Relaxed crystal structures

Ni24Si8C (P4/mmm), no spin, relaxed in r2SCAN:
{"group": "P4/mmm", "cell": {"a": 6.986, "c": 6.987}, "sites": [["C", "1a", 0, 0, 0], ["Si", "2g", 0, 0, 0.2797], ["Si", "2h", 0.5, 0.5, 0.249], ["Si", "4i", 0, 0.5, 0.2546], ["Ni", "8r", 0.2519, 0.2519, 0.2505], ["Ni", "4l", 0.2658, 0, 0], ["Ni", "4m", 0.2551, 0, 0.5], ["Ni", "4n", 0.2531, 0.5, 0], ["Ni", "4o", 0.2522, 0.5, 0.5]]}

Ni6GeSi2 (P-62c), relaxed in r2SCAN:
{"group": "P-62c", "cell": {"a": 6.36, "c": 5.684}, "sites": [["Ni", "6h", 0.2766, 0.9936, 0.25], ["Ni", "6g", 0.6238, 0, 0], ["Si", "2a", 0, 0, 0], ["Si", "2c", "1/3", "2/3", 0.25], ["Ge", "2d", "2/3", "1/3", 0.25]]}

UNi10Si2 (P4/nmm), relaxed in r2SCAN:
{"group": "P4/nmm", "origin": 2, "cell": {"a": 8.081, "c": 4.643}, "sites": [["U", "2c", 0.25, 0.25, 0.2875], ["Si", "4d", 0, 0, 0], ["Ni", "4e", 0, 0, 0.5], ["Ni", "8i", 0.25, 0.601, 0.2613], ["Ni", "8i", 0.25, 0.4721, 0.7708]]}

Ni4GeSi (P-6), relaxed in r2SCAN:
{"group": "P-6", "cell": {"a": 6.186, "c": 6.172}, "sites": [["Ni", "3j", 0.2652, 0.9959, 0], ["Ni", "3k", 0.2612, 0.0023, 0.5], ["Ni", "6l", 0.6114, 0.9917, 0.2438], ["Si", "2g", 0, 0, 0.2465], ["Si", "1c", "1/3", "2/3", 0], ["Ge", "1d", "1/3", "2/3", 0.5], ["Ge", "1e", "2/3", "1/3", 0], ["Ge", "1f", "2/3", "1/3", 0.5]]}

Ni12Ge3Si3C (Pm), no spin, relaxed in r2SCAN:
{"group": "Pm", "cell": {"a": 6.443, "b": 5.678, "c": 6.471, "beta": 116.19}, "sites": [["Ni", "1a", 0, 0, 0], ["Ni", "1a", 0.2798, 0, 0.7154], ["Ni", "1a", 0.5841, 0, 0.2869], ["Ni", "1b", 0.0064, 0.5, 0.0054], ["Ni", "1b", 0.3074, 0.5, 0.7553], ["Ni", "1b", 0.575, 0.5, 0.2575], ["Ni", "2c", 0.2966, 0.252, 0.3761], ["Ni", "2c", 0.6401, 0.2305, 0.9734], ["Ni", "2c", 0.9281, 0.2527, 0.6386], ["Ge", "1a", 0.6216, 0, 0.6563], ["Ge", "1a", 0.9628, 0, 0.3399], ["Ge", "1b", 0.6226, 0.5, 0.6483], ["Si", "1b", 0.0271, 0.5, 0.4092], ["Si", "2c", 0.2893, 0.234, 0.0123], ["C", "1b", 0.7853, 0.5, 0.1267]]}

Ni4GeSi (P-62m), relaxed in r2SCAN:
{"group": "P-62m", "cell": {"a": 12.323, "c": 3.116}, "sites": [["Ni", "3f", 0.1309, 0, 0], ["Ni", "3f", 0.6289, 0, 0], ["Ni", "6j", 0.1332, 0.5023, 0], ["Ni", "3g", 0.3084, 0, 0.5], ["Ni", "3g", 0.8076, 0, 0.5], ["Ni", "6k", 0.3108, 0.5097, 0.5], ["Si", "1b", 0, 0, 0.5], ["Si", "3g", 0.4989, 0, 0.5], ["Si", "2c", "1/3", "2/3", 0], ["Ge", "6j", 0.1682, 0.3349, 0]]}

Ni32Ge8Si8C (Pm), no spin, relaxed in r2SCAN:
{"group": "Pm", "cell": {"a": 6.058, "b": 6.46, "c": 14.317, "beta": 90}, "sites": [["C", "1a", 0.27, 0, 0.04], ["Ni", "1a", 0.6219, 0, 0.0643], ["Ni", "1a", 0.1213, 0, 0.4376], ["Ni", "1a", 0.23, 0, 0.1695], ["Ni", "1a", 0.7371, 0, 0.3463], ["Ge", "1a", 0.8566, 0, 0.1919], ["Ge", "1a", 0.3687, 0, 0.3192], ["Ni", "1a", 0.6643, 0, 0.7903], ["Ni", "1a", 0.1868, 0, 0.713], ["Ni", "1a", 0.2543, 0, 0.9114], ["Ni", "1a", 0.7503, 0, 0.5542], ["Si", "1a", 0.8546, 0, 0.93], ["Si", "1a", 0.3688, 0, 0.5621], ["Ni", "1b", 0.6577, 0.5, 0.0689], ["Ni", "1b", 0.12, 0.5, 0.436], ["Ni", "1b", 0.2295, 0.5, 0.1613], ["Ni", "1b", 0.7332, 0.5, 0.3503], ["Ge", "1b", 0.8662, 0.5, 0.1991], ["Ge", "1b", 0.3643, 0.5, 0.3149], ["Ni", "1b", 0.6861, 0.5, 0.7897], ["Ni", "1b", 0.1672, 0.5, 0.7034], ["Ni", "1b", 0.254, 0.5, 0.9484], ["Ni", "1b", 0.7513, 0.5, 0.5506], ["Si", "1b", 0.879, 0.5, 0.9415], ["Si", "1b", 0.3665, 0.5, 0.5571], ["Ni", "2c", 0.607, 0.2599, 0.9333], ["Ni", "2c", 1.109, 0.2476, 0.5676], ["Ni", "2c", 0.9941, 0.2571, 0.841], ["Ni", "2c", 0.4965, 0.256, 0.6541], ["Ge", "2c", 0.3694, 0.2706, 0.8065], ["Ge", "2c", 0.865, 0.2456, 0.6875], ["Ni", "2c", 0.5561, 0.252, 0.2098], ["Ni", "2c", 1.0562, 0.2478, 0.2968], ["Ni", "2c", 0.997, 0.2255, 0.0419], ["Ni", "2c", 0.4804, 0.2465, 0.4517], ["Si", "2c", 0.3764, 0.2707, 0.0628], ["Si", "2c", 0.8622, 0.2477, 0.4443]]}
